Relaxed structures: In0.5Al0.5Sb/Al0.5Ga0.5Sb on In0.5Al0.5Sb(001)

Each layer is strained to the substrate's lattice, and an alloy is one quasirandom cell.

Bulk Al0.5Ga0.5Sb, strained in its (001) plane (Al0.5Ga0.5Sb), relaxed in r2SCAN+rVV10:
{"group": "C2", "cell": {"a": 12.692, "b": 12.692, "c": 11.884, "beta": 90.0}, "sites": [["Al", "4c", 0.125, 0.8746, 0.1256], ["Al", "4c", 0.1251, 0.3754, 0.1254], ["Al", "4c", 0.1254, 0.125, 0.3755], ["Al", "4c", 0.1254, 0.125, 0.8745], ["Ga", "4c", 0.1245, 0.625, 0.8743], ["Ga", "4c", 0.1246, 0.625, 0.3755], ["Ga", "4c", 0.125, 0.3755, 0.6246], ["Ga", "4c", 0.125, 0.8746, 0.6244], ["Sb", "2a", 0, 0.25, 0], ["Sb", "2a", 0, 0.7489, 0], ["Sb", "2b", 0, 0.2512, 0.5], ["Sb", "2b", 0, 0.7499, 0.5], ["Sb", "4c", 0.0005, 0.5006, 0.7493], ["Sb", "4c", 0.0005, 0.9994, 0.7493], ["Sb", "4c", 0.2489, 0.75, 0.7498], ["Sb", "4c", 0.2493, 0.4995, 0.4994], ["Sb", "4c", 0.2494, 0.5005, 0.9994], ["Sb", "4c", 0.2499, 0.75, 0.2513]]}

A superlattice of the two layers (24 Al, 12 Ga, 12 In and 48 Sb atoms), relaxed in r2SCAN:
96
Lattice="8.9746 0 0 0 8.9746 0 0 0 36.8106" pbc="T T T"
Al 4.505 4.501 0.754
Al 8.953 4.503 0.755
Al 4.507 8.959 0.761
In 8.951 8.961 0.801
Sb 2.244 4.493 2.2
Sb 2.348 0 2.313
Sb 6.726 4.564 2.274
Sb 6.622 8.897 2.388
In 2.282 2.283 3.937
In 6.696 2.278 3.938
In 2.277 6.697 3.94
Al 6.697 6.696 3.906
Sb 8.872 6.727 5.448
Sb 0.001 2.243 5.559
Sb 4.592 6.631 5.554
Sb 4.489 2.341 5.667
Al 4.52 4.521 7.189
In 8.94 4.521 7.185
In 4.52 8.941 7.183
In 8.937 8.938 7.182
Sb 2.336 4.587 8.721
Sb 6.635 4.49 8.823
Sb 2.242 8.879 8.819
Sb 6.728 0.001 8.921
In 2.275 2.275 10.348
Al 2.274 6.701 10.346
Al 6.699 2.275 10.354
Al 6.702 6.704 10.35
Sb 0 6.629 11.785
Sb 8.879 2.342 11.884
Sb 4.49 6.728 11.89
Sb 4.585 2.244 11.989
Al 4.515 4.516 13.435
Al 8.942 4.52 13.425
Al 4.519 8.943 13.434
In 8.943 8.942 13.406
Sb 2.324 0 14.938
Sb 2.24 4.491 14.86
Sb 6.729 4.591 14.969
Sb 6.65 8.872 15.047
In 2.26 2.269 16.581
In 6.718 2.266 16.576
In 2.258 6.708 16.586
Al 6.717 6.709 16.617
Sb 8.972 2.255 18.245
Sb 4.562 6.715 18.211
Sb 8.9 6.722 18.177
Sb 4.493 2.261 18.279
Ga 4.503 4.507 19.727
Ga 8.961 4.505 19.694
Ga 4.504 8.959 19.7
Al 8.964 8.958 19.685
Sb 2.237 4.505 21.173
Sb 6.739 4.496 21.206
Sb 2.252 8.958 21.168
Sb 6.729 8.966 21.2
Al 2.246 2.245 22.651
Al 6.731 2.244 22.685
Al 2.244 6.731 22.679
Ga 6.73 6.729 22.682
Sb 0.009 2.241 24.162
Sb 4.481 2.254 24.164
Sb 4.496 6.724 24.167
Sb 8.966 6.733 24.165
Al 4.489 -0.001 25.656
Al 0 4.489 25.652
Ga 4.491 4.492 25.653
Al 8.973 8.972 25.657
Sb 6.732 0.001 27.146
Sb 2.255 4.496 27.135
Sb 6.722 4.486 27.14
Sb 2.243 8.963 27.142
Al 2.244 2.244 28.622
Ga 6.726 2.246 28.625
Ga 2.247 6.725 28.625
Ga 6.728 6.727 28.624
Sb 4.495 2.236 30.104
Sb 8.963 2.253 30.105
Sb 0.001 6.721 30.102
Sb 4.486 6.734 30.102
Ga 4.489 4.487 31.563
Ga 8.972 4.489 31.586
Ga 4.491 8.971 31.589
Al 8.974 8.974 31.59
Sb 6.715 4.492 33.047
Sb 2.252 0.007 33.081
Sb 2.258 4.479 33.053
Sb 6.723 8.964 33.077
Al 6.714 2.253 34.549
Al 2.26 6.719 34.541
Ga 6.712 6.715 34.536
Al 2.261 2.255 34.576
Sb 8.959 2.32 36.019
Sb 8.964 6.655 35.984
Sb 4.504 2.244 36.087
Sb 4.496 6.729 36.051
